Relaxed structures: amorphous Ge24As23S28Se25

A learned potential made each cell by melting and quenching, and DFT then relaxed it at 0 K.

A cell of the glass, with its volume free (As22Ge23S27Se24), relaxed in r2SCAN+rVV10:
96
Lattice="13.7964 0 0 0 13.7964 0 0 0 13.7964" pbc="T T T"
Se 10.066 5.245 0.289
S 0.566 12.318 0.282
As 4.38 3.078 0.386
Se 13.258 2.23 0.665
Ge 1.252 0.61 0.796
Ge 5.876 6.288 0.909
S 7.293 8.163 1.014
Ge 3.075 9.685 1.024
S 0.827 7.179 1.17
Se 4.9 11.381 1.427
S 11.006 8.227 1.921
S 9.881 2.593 2.01
Se 2.944 3.913 2.133
As 10.055 0.305 2.339
Ge 2.472 6.263 2.293
Se 7.773 13.267 2.28
Ge 10.689 6.014 2.434
Se 4.315 7.786 2.358
Ge 0.856 11.95 2.476
S 1.791 0.148 2.936
S 1.995 10.184 3.076
S 12.572 5.269 3.218
Ge 13.437 7.541 3.2
Se 6.356 3.116 3.273
S 12.567 11.672 3.288
Ge 8.674 3.389 3.699
Se 8.788 5.77 3.825
As 7.57 10.302 4.302
S 12.55 1.234 4.408
As 5.46 1.293 4.534
Se 1.8 6.073 4.613
As 7.56 13.72 4.661
As 10.012 10.225 5.077
Ge 12.508 12.884 5.153
As 4.081 6.692 5.3
S 6.552 11.879 5.556
S 9.206 2.554 5.716
Se 1.996 1.903 5.796
Ge 11.414 2.372 5.926
As 7.262 8.335 5.857
Se 3.726 8.98 5.904
S 12.521 4.325 6.209
Se 10.444 12.311 6.202
As 2.461 13.363 6.185
As 6.153 4.51 6.471
Se 10.572 7.061 6.73
Se 0.284 12.43 6.841
As 5.819 2.066 6.889
As 9.266 9.08 7.145
As 5.551 9.26 7.395
As 4.135 5.608 7.539
As 3.47 2.457 7.604
S 11.53 1.619 8.046
Ge 12.635 3.535 8.267
Se 7.763 4.639 8.261
Se 0.43 7.312 8.287
As 2.973 0.209 8.58
Ge 11.906 7.146 8.682
S 2.37 10.566 8.743
As 5.149 7.357 8.936
S 5.063 13.226 8.87
S 0.879 3.528 9.025
Ge 7.663 6.944 9.369
S 12.517 10.396 9.544
S 11.4 4.996 9.608
Ge 0.735 9.287 9.589
S 7.007 10.549 10.022
Ge 6.805 3.803 10.349
S 4.554 3.894 10.31
As 11.058 8.816 10.302
Se 9.95 12.77 10.388
S 7.496 1.747 10.504
Ge 5.349 0.759 10.849
Ge 3.286 10.413 10.794
As 0.601 3.155 11.259
As 5.531 9.552 11.439
S 13.111 13.747 11.361
Se 7.823 5.564 11.509
Ge 8.207 11.713 11.478
S 10.741 2.699 11.732
As 12.207 4.414 11.742
Se 1.576 9.054 11.777
Ge 11.767 11.851 11.889
S 3.262 12.325 11.926
Se 1.556 5.197 12.044
Se 12.27 7.91 12.175
Ge 3.829 4.663 12.349
S 6.706 13.161 12.438
Se 4.544 6.845 12.702
Ge 11.948 1.146 12.811
As 8.22 8.47 12.832
Ge 5.143 11.575 12.933
Se 3.063 1.258 13.166
S 8.897 10.588 13.298
Ge 10.382 7.555 13.616
Se 10.166 13.621 13.725

A cell of the glass, with its volume free (As24Ge25S29Se26), relaxed in r2SCAN+rVV10:
104
Lattice="14.307 0 0 0 14.307 0 0 0 14.307" pbc="T T T"
Ge 0.042 1.86 0.036
S 13.033 0.096 0.422
As 3.568 10.416 0.478
S 6.139 13.668 0.843
Se 5.836 9.886 1.043
Se 5.593 2.519 1.124
S 10.521 10.704 1.445
S 8.46 4.662 1.507
S 0.196 5.478 1.516
Ge 9.533 8.723 1.521
Ge 5.165 4.879 1.586
S 2.924 7.861 1.703
Se 11.385 7.16 1.862
Se 11.582 3.32 1.991
Ge 13.968 3.342 1.951
S 1.985 13.464 1.988
Se 0.18 9.884 2.132
Ge 3.417 11.732 2.476
Ge 1.926 6.139 2.792
Se 8.666 1.331 2.94
As 13.273 11.798 2.911
Ge 5.579 12.896 2.899
Ge 9.347 6.074 2.973
Ge 6.389 1.923 3.247
Se 3.196 4.128 3.298
As 8.192 8.158 3.498
As 11.181 10.641 3.635
As 7.575 11.798 3.79
S 13.222 0.737 3.921
As 12.07 8.295 3.921
As 0.523 2.364 4.068
As 9.264 13.653 4.119
S 5.077 0.396 4.183
Ge 1.241 9.32 4.199
S 3.017 10.676 4.468
S 1.294 7.124 4.713
Se 5.038 7.27 4.707
Se 6.685 3.758 4.78
Ge 4.654 4.961 5.008
Se 10.06 5.46 5.095
As 14.234 12.166 5.236
Se 13.742 4.127 5.274
As 9.976 7.917 5.27
Se 14.138 9.892 6.023
Ge 12.668 0.7 6.095
As 6.904 12.141 6.159
Se 8.444 13.997 6.349
Se 10.762 1.976 6.351
Se 12.186 12.712 6.386
S 8.426 10.597 6.926
Se 3.546 4.389 7.024
Ge 5.009 7.615 7.077
S 0.238 1.213 7.246
As 0.25 3.459 7.495
S 4.997 9.761 7.733
As 2.925 6.555 7.889
Se 7.172 7.025 7.91
S 10.837 9.001 8.315
Ge 7.151 9.379 8.28
S 6.933 2.042 8.453
Ge 10.886 2.426 8.798
Se 12.727 4.033 8.916
As 6.182 3.888 9.434
Se 13.724 7.26 9.501
S 13.42 11.165 9.491
Se 8.084 13.088 9.486
S 11.926 0.44 9.643
As 11.203 10.821 9.644
Se 2.957 2.223 9.662
As 11.353 7.36 9.801
S 3.797 6.205 9.936
S 2.146 9.56 10.18
Ge 7.538 0.966 10.32
S 7.717 9.513 10.435
Ge 14.23 9.338 10.486
As 8.273 4.489 10.733
Se 2.1 13.022 10.834
Ge 13.396 0.865 11.218
Ge 1.613 1.008 11.203
As 9.439 2.307 11.223
Ge 2.839 7.741 11.248
Ge 7.425 11.612 11.204
As 4.705 2.902 11.253
As 11.031 9.169 11.584
S 5.783 0.989 11.721
S 5.401 11.772 12.13
Se 13.073 2.986 12.559
S 7.13 5.011 12.613
Se 13.118 9.312 12.612
S 1.33 6.903 12.664
S 4.511 8.087 12.685
As 1.047 12.194 12.81
As 13.064 13.261 12.786
S 10.795 5.36 13.107
Se 8.765 11.813 13.142
As 2.284 1.594 13.512
Se 9.171 1.913 13.657
Ge 8.762 5.808 13.899
Ge 11.048 3.264 13.985
Ge 3.135 6.885 13.992
S 8.479 8.037 13.962
S 3.67 4.776 14.129
Ge 6.534 11.748 14.077
As 2.718 13.496 14.128

A cell of the glass, with its volume free (As22Ge23S27Se24), relaxed in r2SCAN+rVV10:
96
Lattice="13.8887 0 0 0 13.8887 0 0 0 13.8887" pbc="T T T"
S 8.003 6.965 0.051
As 6.205 9.884 0.261
Ge 5.426 13.084 0.253
Ge 0.912 6.26 0.405
Se 0.88 8.654 0.385
Se 0.662 12.23 0.527
Ge 2.599 3.002 0.654
S 11.431 6.817 0.901
Ge 12.482 8.785 0.968
S 6.572 0.764 1.341
As 3.004 5.427 1.344
S 8.03 9.89 1.589
S 6.334 4.07 1.735
As 4.65 11.304 1.749
As 12.953 5.559 1.923
Ge 0.044 0.145 1.984
As 12.625 2.267 1.956
As 8.083 7.741 2.202
As 2.233 1.335 2.498
S 9.47 12.583 2.523
Se 5.755 7.648 2.892
Ge 7.409 13.382 2.971
S 12.484 9.242 3.237
Se 10.793 2.129 3.514
As 0.64 2.917 3.491
Ge 5.92 5.382 3.534
S 5.867 11.823 3.533
Ge 13.435 7.185 3.756
Ge 0.97 10.053 3.814
S 12.939 12.947 3.772
Ge 10.813 13.696 3.942
S 1.619 7.757 4.158
Se 3.96 4.435 4.473
S 7.48 1.011 4.608
S 7.743 5.05 4.797
Se 2.038 13.659 5.224
As 0.381 1.468 5.525
Se 12.058 6.666 5.654
S 8.755 8.319 5.845
Se 12.666 4.491 6.208
As 0.17 10.286 6.246
Se 10.379 13 6.179
Ge 7.419 6.586 6.392
Ge 8.094 13.684 6.374
S 1.981 2.825 6.527
S 5.274 7.26 6.544
Ge 4.203 5.288 6.702
S 6.752 11.931 6.743
As 0.852 12.537 7.039
As 2.234 9.357 7.239
Ge 0.794 4.423 7.579
Ge 4.146 1.773 7.674
S 2.28 6.069 7.661
As 9.304 9.431 7.716
As 3.045 11.672 7.789
S 7.778 1.353 7.941
S 5.248 3.853 7.971
Se 8.141 5.687 8.421
Se 13.426 7.496 9.012
As 6.336 12.274 8.98
Ge 11.366 8.708 9.131
As 5.513 9.87 9.186
S 11.016 0.629 9.319
Ge 8.521 7.804 9.426
As 0.985 9.386 9.36
Se 13.766 3.519 9.597
Ge 8.857 0.388 9.666
S 8.471 12.072 9.696
S 3.32 1.584 9.827
S 11.659 10.801 9.969
Se 10.09 3.988 10.247
Se 2.667 12.031 10.175
S 10.283 7.568 10.756
Se 2.598 8.31 10.788
Se 6.848 8.738 10.82
S 0.011 0.111 10.949
As 3.736 3.491 10.908
As 3.979 10.276 11.107
Ge 11.893 1.097 11.339
Ge 1.344 3.941 11.471
Se 7.774 1.101 11.631
As 12.847 10.211 11.774
Ge 8.605 3.31 11.931
S 6.814 4.628 11.868
As 11.709 3.549 11.978
S 0.57 5.972 12.096
Ge 13.18 12.551 12.497
Se 6.87 11.771 12.79
Se 3.638 0.194 12.954
As 4.488 2.432 13.061
Se 11.131 13.584 13.115
Se 0.634 2.546 13.282
Se 4.168 6.153 13.255
Se 11.126 10.166 13.542
Se 10.056 3.302 13.786
Ge 6.376 5.487 13.886

A cell of the glass, with its volume free (As24Ge25S29Se26), relaxed in r2SCAN+rVV10:
104
Lattice="14.2638 0 0 0 14.2638 0 0 0 14.2638" pbc="T T T"
As 13.886 6.041 0.052
As 3.024 12.345 0.13
S 13.312 8.208 0.169
S 2.758 10.12 0.333
Se 1.999 6.193 0.429
Se 11.696 13.98 0.453
Ge 13.588 1.027 1.132
Ge 4.789 9.326 1.056
As 8.695 4.096 1.206
As 3.646 1.154 1.38
S 9.709 6.141 1.398
As 4.306 3.59 1.494
Se 5.788 14.25 1.458
Ge 10.6 1.606 1.721
As 1.871 4.162 1.694
Ge 13.157 12.215 1.917
Se 0.802 13.887 2.251
Se 11.073 9.566 2.433
S 12.628 2.449 2.497
Se 8.846 12.666 2.564
S 6.608 6.872 2.802
As 4.373 6.94 2.949
S 0.638 9.441 2.98
Se 4.475 10.826 3.353
Ge 10.549 6.036 3.473
S 12.777 6.463 3.488
S 4.935 3.497 3.648
Ge 12.9 8.684 3.721
Ge 10.49 11.457 3.775
Ge 5.87 14.029 3.846
Ge 9.529 0.427 3.916
As 1.689 5.229 3.889
S 12.296 12.7 4.032
S 10.409 4 4.416
S 3.786 0.36 4.475
S 7.404 1.208 4.539
Ge 4.351 8.725 4.633
As 6.384 11.735 4.636
Se 0.939 3.133 4.725
As 4.016 5.211 4.715
Ge 7.278 6.887 4.947
As 9.566 7.732 4.942
Ge 1.019 10.025 5.122
S 1.172 12.203 5.558
Se 9.615 10.829 5.906
S 6.072 8.458 6.026
Se 13.189 9.331 5.998
Ge 3.214 13.074 5.994
Se 7.064 4.828 6.124
S 2.67 8.851 6.097
Ge 9.423 4.578 6.361
As 9.576 13.131 6.604
As 5.118 11.813 6.842
Ge 0.796 3.782 6.973
Se 10.262 6.729 6.983
S 13.317 2.407 7.379
S 2.567 0.337 7.517
S 0.548 5.936 7.554
S 11.557 13.305 7.663
As 6.154 13.95 7.709
Se 9.677 2.737 7.855
S 2.782 3.505 7.992
As 7.972 12.373 8.458
Ge 11.847 3.31 8.769
Ge 2.194 5.408 9.005
Se 3.836 7.117 9.039
S 11.781 5.471 9.269
S 10.723 10.13 9.323
As 6.561 3.243 9.509
As 2.638 13.498 9.487
Ge 10.981 12.355 9.586
As 7.521 5.581 9.721
As 4.947 0.264 9.852
Se 7.408 9.325 10.194
S 9.061 13.352 10.163
Se 1.317 1.074 10.32
Ge 5.298 6.022 10.596
S 12.166 2.573 10.835
Se 4.658 3.774 10.923
S 14.008 7.974 10.903
S 4.038 10.403 11.089
Se 12.751 12.684 11.086
As 8.269 2.486 11.247
Se 1.611 4.695 11.203
Ge 9.56 9.604 11.167
As 11.729 4.755 11.442
S 6.079 13.414 11.483
Ge 13.954 5.912 11.828
As 8.597 4.881 11.876
Ge 5.781 9.277 11.908
Se 10.453 7.611 12.071
Ge 12.546 8.778 12.384
Ge 4.68 12.031 12.536
Ge 1.451 0.656 12.634
Se 5.268 7.162 12.776
Se 1.218 12.548 12.813
Se 9.806 11.173 12.949
As 12.177 11.228 12.934
Se 3.655 1.296 13.221
Se 6.92 2.13 13.207
S 0.02 2.101 13.546
As 6.928 4.496 13.698
Se 6.414 10.715 13.766
S 10.264 3.078 14.226

A cell of the glass, with its volume free (As22Ge23S27Se24), relaxed in r2SCAN+rVV10:
96
Lattice="13.719 0 0 0 13.719 0 0 0 13.719" pbc="T T T"
As 9.584 0.633 0.089
S 9.287 6.813 0.115
As 9.023 11.86 0.082
Se 11.661 4.076 0.202
S 0.301 10.476 0.198
Se 1.781 4.551 0.316
S 5.545 6.239 0.413
Ge 2.388 11.198 0.39
S 5.748 12.451 0.72
As 0.733 2.437 0.76
S 7.975 3.452 0.813
Ge 5.59 10.244 0.875
S 12.725 7.302 0.96
Ge 9.689 4.898 1.155
Ge 7.664 7.616 1.545
Ge 6.177 4.419 1.696
Ge 0.656 6.043 1.801
Ge 0.16 8.978 1.917
Se 4.825 2.508 1.977
As 10.173 10.855 2.041
As 11.817 12.703 2.093
As 12.548 3.04 2.291
S 1.986 7.744 2.438
As 2.131 1.416 2.581
S 2.337 11.624 2.573
S 5.534 9.58 3.015
As 3.132 3.503 3.424
Se 10.083 5.029 3.479
Se 13.591 4.764 3.631
As 8.587 12.031 3.572
As 10.312 0.126 3.735
S 12.774 9.607 3.741
Se 6.254 5.451 3.831
Ge 4.057 11.035 3.882
Se 0.211 1.001 3.973
As 13.289 11.899 4
Ge 8.157 4.218 4.584
S 4.945 12.928 4.568
Se 7.604 1.862 4.822
S 9.271 8.306 4.762
Ge 8.752 10.343 5.413
Se 3.832 2.591 5.589
Se 2.958 9.831 5.597
As 11.501 12.733 5.598
S 11.656 3.011 6.059
Ge 12.621 1.151 6.155
S 12.137 7.454 6.237
Se 6.497 10.086 6.462
As 1.95 11.832 6.49
Ge 5.996 12.684 6.635
As 1.938 3.537 6.714
As 8.841 4.694 6.902
Ge 9.987 7.725 6.959
Ge 8.051 2.332 7.108
Se 13.667 10.736 7.201
Se 6.723 5.7 7.485
S 9.79 10.529 7.501
S 1.542 7.703 7.648
S 13.707 0.4 7.995
S 9.398 0.936 8.197
S 3.125 4.75 8.22
Ge 13.148 7.208 8.18
As 3.897 12.202 8.218
S 6.164 2.174 8.347
Ge 1.625 1.797 8.488
Ge 7.827 10.096 8.518
Se 13.018 4.953 8.865
Se 4.812 7.804 9.006
Ge 6.55 4.148 9.282
Se 3.406 0.483 9.389
Ge 0.006 10.425 9.55
Ge 2.543 7.918 9.622
Ge 1.483 4.793 9.763
Se 7.251 11.991 9.795
Se 12.253 8.606 9.928
Se 8.106 8.236 9.966
S 8.652 4.132 10.139
Ge 9.229 1.954 10.242
As 5.06 11.218 10.421
S 1.416 2.726 10.583
Se 2.105 10.036 10.571
S 13.337 12.211 10.807
Se 11.491 2.224 10.853
As 11.093 12.444 10.858
Se 5.001 4.653 10.992
As 5.985 8.298 11.117
S 1.867 6.468 11.189
As 8.089 0.406 11.841
Se 5.9 1.368 12.221
As 6.673 5.943 12.15
Ge 4.855 12.915 12.394
As 11.657 0.509 12.517
Se 10.656 10.71 12.452
S 2.627 13.036 12.827
S 3.782 9.566 13.479
S 7.327 9.287 13.634

A cell of the glass, with its volume free (As24Ge25S29Se26), relaxed in r2SCAN+rVV10:
104
Lattice="14.3308 0 0 0 14.3308 0 0 0 14.3308" pbc="T T T"
As 11.358 12.365 0.288
As 12.677 8.901 0.501
S 5.963 1.088 0.552
As 11.276 0.42 0.765
As 3.769 0.576 0.815
Ge 12.425 6.519 1.186
As 3.159 10.98 1.189
Ge 6.084 3.23 1.272
Se 3.659 8.63 1.278
Se 10.091 6.244 1.674
Se 3.926 4.053 1.86
As 13.317 0.421 2.274
Se 9.769 9.459 2.332
As 14.02 12.289 2.404
Se 6.729 6.96 2.461
Ge 10.494 11.699 2.478
As 9.836 0.587 2.844
S 6.542 10.459 2.81
S 8.753 12.994 2.937
As 14.008 6.078 3.024
Se 7.518 3.094 3.139
S 11.466 3.296 3.173
As 13.705 3.62 3.174
As 4.442 11.292 3.327
S 14.245 9.328 3.479
As 3.73 8.91 3.696
Ge 10.631 5.314 3.756
Ge 7.147 5.241 4.021
As 6.259 8.671 4.134
As 12.259 12.038 4.123
Se 1.41 12.544 4.07
As 11.865 0.163 4.272
Se 4.116 1.641 4.623
Se 12.452 6.483 4.798
Ge 12.456 9.354 4.942
Ge 1.436 10.185 5.019
S 6.471 13.508 4.982
Ge 1.982 4.512 5.26
S 9.015 5.44 5.281
Se 0.414 1.413 5.518
Se 5.279 5.459 5.472
As 13.933 3.727 5.633
S 1.798 6.82 5.63
As 4.425 14.004 5.948
Ge 4.832 3.278 6.231
Se 9.306 11.262 6.15
Ge 7.199 12.22 6.608
S 13.869 9.523 6.923
S 5.724 10.573 7.078
S 6.616 2.538 7.315
Ge 0.587 7.563 7.315
Ge 13.429 0.812 7.357
Se 11.315 1.85 7.421
S 2.928 3.679 7.445
S 10.25 8.117 7.53
S 13.584 12.938 7.653
Ge 2.552 1.235 7.761
Ge 5.652 0.585 7.945
S 13.492 6.079 8.221
S 6.781 7.342 8.165
As 9.539 10.128 8.296
Ge 7.078 9.533 8.533
S 7.313 13.489 8.468
S 9.426 4.723 8.773
Ge 8.876 6.88 8.79
S 0.514 1.386 9.173
Se 2.022 7.88 9.201
Se 4.16 1.029 9.689
Ge 10.577 1.367 9.662
Ge 0.12 13.463 9.652
S 1.926 12.196 10.001
Ge 0.316 6.51 10.083
As 8.153 1.763 10.156
Se 10.857 13.372 10.154
As 8.258 4.17 10.633
S 6.43 10.101 10.613
Se 0.898 4.418 10.971
Se 9.254 7.537 11.036
Se 11.807 2.722 11.167
Se 5.434 6.627 11.401
S 13.256 7.616 11.412
As 12.794 13.585 11.528
Ge 7.109 8.278 11.731
Se 13.084 11.178 11.692
Ge 1.079 11.476 11.961
S 8.587 1.521 12.36
Se 4.165 3.684 12.404
As 9.868 3.383 12.454
Se 2.07 9.455 12.654
As 3.612 13.624 12.996
Ge 0.334 4.743 13.234
Ge 0.129 8.161 13.221
S 11.013 8.631 13.306
S 1.403 13.173 13.418
As 5.06 5.619 13.58
Se 9.206 11.94 13.572
Se 12.385 4.872 13.801
S 7.308 8.724 13.915
Se 4.774 11.684 13.856
S 0.869 2.813 14.231
S 7.07 4.667 14.18
S 1.382 6.484 14.154
Ge 3.092 2.789 14.314
Ge 9.306 9.701 14.316
